Relaxed structures: WSSe on SnSe2

In the stack, the two sheets are strained by up to about 3% to share a cell.

The stack (S4Se10Sn3W4), relaxed in r2SCAN+rVV10:
21
Lattice="6.5458 0 0 3.2729 5.6689 0 0 0 23.8983" pbc="T T F"
Se 5.455 1.889 6.99
Se 8.727 3.78 6.99
Se 5.454 5.668 6.989
Sn 3.273 1.889 8.578
Sn 6.545 3.78 8.577
Sn 3.273 5.668 8.577
Se 4.36 0.003 10.172
Se 1.096 1.888 10.168
Se 4.362 3.777 10.174
Se 3.582 2.058 13.676
Se 6.851 2.061 13.685
Se 5.222 4.897 13.678
Se 8.495 4.891 13.681
W 0.311 0.17 15.369
W 3.585 0.17 15.368
W 1.947 3.003 15.369
W 5.218 3.006 15.369
S 3.583 2.06 16.886
S 6.855 2.06 16.887
S 5.22 4.895 16.886
S 8.493 4.894 16.886
